Relaxed crystal structures

Ca5Pb9MnSi9O33 (P-6), relaxed in r2SCAN:
{"group": "P-6", "cell": {"a": 9.825, "c": 10.154}, "sites": [["Ca", "1a", 0, 0, 0], ["Ca", "2g", 0, 0, 0.3386], ["Ca", "2h", "1/3", "2/3", 0.3216], ["Pb", "3k", 0.4161, 0.0706, 0.5], ["Pb", "6l", 0.3989, 0.3329, 0.1766], ["Mn", "1c", "1/3", "2/3", 0], ["Si", "3k", 0.0768, 0.719, 0.5], ["Si", "6l", 0.0505, 0.3118, 0.1486], ["O", "3j", 0.2922, 0.0355, 0], ["O", "3k", 0.008, 0.8354, 0.5], ["O", "3k", 0.1909, 0.4604, 0.5], ["O", "6l", 0.0201, 0.5973, 0.3745], ["O", "6l", 0.0701, 0.8698, 0.1688], ["O", "6l", 0.1805, 0.4938, 0.1504], ["O", "6l", 0.3517, 0.0913, 0.2543]]}

SrCa3PtO6 (R-3c), relaxed in r2SCAN:
{"group": "R-3c", "cell": {"a": 9.319, "c": 11.66}, "sites": [["Sr", "6a", 0, 0, 0.25], ["Ca", "18e", 0.3696, 0, 0.25], ["Pt", "6b", 0, 0, 0], ["O", "36f", 0.1985, 0.0389, 0.0981]]}

CaLuY3Si3O13 (P63), relaxed in r2SCAN:
{"group": "P6_3", "cell": {"a": 9.353, "c": 6.738}, "sites": [["Ca", "2b", "1/3", "2/3", 0], ["Lu", "2b", "1/3", "2/3", 0.495], ["Y", "6c", 0.2344, 0.9987, 0.2458], ["Si", "6c", 0.4003, 0.3726, 0.2494], ["O", "6c", 0.3214, 0.4907, 0.2629], ["O", "6c", 0.6007, 0.4722, 0.2301], ["O", "6c", 0.3293, 0.2474, 0.0599], ["O", "6c", 0.3448, 0.2487, 0.4394], ["O", "2a", 0, 0, 0.2556]]}

Y4CdSi3O13 (P63), relaxed in r2SCAN:
{"group": "P6_3", "cell": {"a": 9.35, "c": 6.744}, "sites": [["Cd", "2b", "1/3", "2/3", 0], ["Y", "2b", "1/3", "2/3", 0.4969], ["Y", "6c", 0.2326, 0.9964, 0.2462], ["Si", "6c", 0.399, 0.3719, 0.2464], ["O", "6c", 0.3168, 0.4879, 0.2471], ["O", "6c", 0.6002, 0.4738, 0.2496], ["O", "6c", 0.3503, 0.254, 0.0512], ["O", "6c", 0.3216, 0.2411, 0.4293], ["O", "2a", 0, 0, 0.2232]]}

CaLaY3Si3O13 (P63), relaxed in r2SCAN:
{"group": "P6_3", "cell": {"a": 9.367, "c": 6.931}, "sites": [["Ca", "2b", "1/3", "2/3", 0], ["La", "2b", "1/3", "2/3", 0.5001], ["Y", "6c", 0.231, 0.9938, 0.2494], ["Si", "6c", 0.3915, 0.3673, 0.2493], ["O", "6c", 0.2996, 0.4741, 0.2389], ["O", "6c", 0.5913, 0.478, 0.2618], ["O", "6c", 0.349, 0.249, 0.0597], ["O", "6c", 0.319, 0.239, 0.43], ["O", "2a", 0, 0, 0.2278]]}

Ca8PdSnO12 (R-3), relaxed in r2SCAN:
{"group": "R-3", "cell": {"a": 9.387, "c": 11.264}, "sites": [["Ca", "6c", 0, 0, 0.2453], ["Ca", "18f", 0.3611, 0.0027, 0.2533], ["Pd", "3a", 0, 0, 0], ["Sn", "3b", 0, 0, 0.5], ["O", "18f", 0.192, 0.037, 0.1033], ["O", "18f", 0.9718, 0.8093, 0.6072]]}

Ca16Pd3SnO24 (R-3), relaxed in r2SCAN:
{"group": "R-3", "cell": {"a": 9.335, "c": 22.439}, "sites": [["Sn", "3a", 0, 0, 0], ["Pd", "3b", 0, 0, 0.5], ["Pd", "6c", 0, 0, 0.2506], ["Ca", "6c", 0, 0, 0.1277], ["Ca", "6c", 0, 0, 0.3753], ["Ca", "18f", 0.6349, 0.9942, 0.3759], ["Ca", "18f", 0.6391, 1.0035, 0.8757], ["O", "18f", 0.039, 0.196, 0.0538], ["O", "18f", 0.0224, 0.1863, 0.5519], ["O", "18f", 0.8088, 0.9667, 0.3026], ["O", "18f", 0.8075, 0.9632, 0.8012]]}

CaY4Si3O13 (P-6), relaxed in r2SCAN:
{"group": "P-6", "cell": {"a": 9.336, "c": 6.801}, "sites": [["Ca", "2h", "1/3", "2/3", 0.248], ["Y", "2i", "2/3", "1/3", 0.2512], ["Y", "3j", 0.2339, 0.9939, 0], ["Y", "3k", 0.7661, 0.0017, 0.5], ["Si", "3j", 0.3967, 0.3696, 0], ["Si", "3k", 0.5998, 0.6277, 0.5], ["O", "3j", 0.3066, 0.4763, 0], ["O", "3k", 0.6786, 0.5065, 0.5], ["O", "3j", 0.5997, 0.4715, 0], ["O", "3k", 0.4006, 0.5225, 0.5], ["O", "6l", 0.3459, 0.2478, 0.1912], ["O", "6l", 0.6688, 0.7528, 0.3127], ["O", "1a", 0, 0, 0], ["O", "1b", 0, 0, 0.5]]}

Ca16Pd3SnO24 (P-1), relaxed in r2SCAN:
{"group": "P-1", "cell": {"a": 13.119, "b": 6.559, "c": 6.56, "alpha": 90.69, "beta": 90.7, "gamma": 90.7}, "sites": [["Sn", "1a", 0, 0, 0], ["Pd", "1d", 0.5, 0, 0], ["Pd", "2i", 0.2518, 0.5006, 0.5006], ["Ca", "2i", 0.1282, 0.2537, 0.255], ["Ca", "2i", 0.6241, 0.2506, 0.2499], ["Ca", "2i", 0.3073, 0.8836, 0.2472], ["Ca", "2i", 0.8032, 0.886, 0.2517], ["Ca", "2i", 0.1262, 0.606, 0.8856], ["Ca", "2i", 0.6236, 0.6159, 0.8839], ["Ca", "2i", 0.4432, 0.249, 0.6158], ["Ca", "2i", 0.9416, 0.2505, 0.6059], ["O", "2i", 0.1504, 0.945, 0.0768], ["O", "2i", 0.6467, 0.945, 0.0737], ["O", "2i", 0.0393, 0.2987, 0.9447], ["O", "2i", 0.5359, 0.295, 0.9454], ["O", "2i", 0.9724, 0.0781, 0.2992], ["O", "2i", 0.4725, 0.0721, 0.2946], ["O", "2i", 0.2253, 0.7961, 0.5695], ["O", "2i", 0.7216, 0.7952, 0.568], ["O", "2i", 0.2865, 0.4461, 0.796], ["O", "2i", 0.7824, 0.4481, 0.7954], ["O", "2i", 0.3992, 0.5691, 0.4475], ["O", "2i", 0.8964, 0.5686, 0.4464]]}

Ca16Pd3SnO24 (P2/m), relaxed in r2SCAN:
{"group": "P2/m", "cell": {"a": 5.867, "b": 9.547, "c": 11.486, "beta": 109.39}, "sites": [["Sn", "1a", 0, 0, 0], ["Pd", "1c", 0, 0, 0.5], ["Pd", "1e", 0.5, 0.5, 0], ["Pd", "1h", 0.5, 0.5, 0.5], ["Ca", "2i", 0, 0.3449, 0], ["Ca", "2k", 0, 0.3428, 0.5], ["Ca", "2j", 0.5, 0.1618, 0], ["Ca", "2l", 0.5, 0.1579, 0.5], ["Ca", "4o", -0.0004, 0.1728, 0.2524], ["Ca", "4o", 0.4983, 0.3296, 0.2499], ["O", "2m", 0.7903, 0, 0.1117], ["O", "2m", 0.7944, 0, 0.6125], ["O", "2n", 0.295, 0.5, 0.1124], ["O", "2n", 0.2936, 0.5, 0.6119], ["O", "4o", 0.217, 0.1633, 0.1128], ["O", "4o", 0.2158, 0.1591, 0.6102], ["O", "4o", 0.7171, 0.6578, 0.1116], ["O", "4o", 0.7162, 0.6588, 0.6106]]}
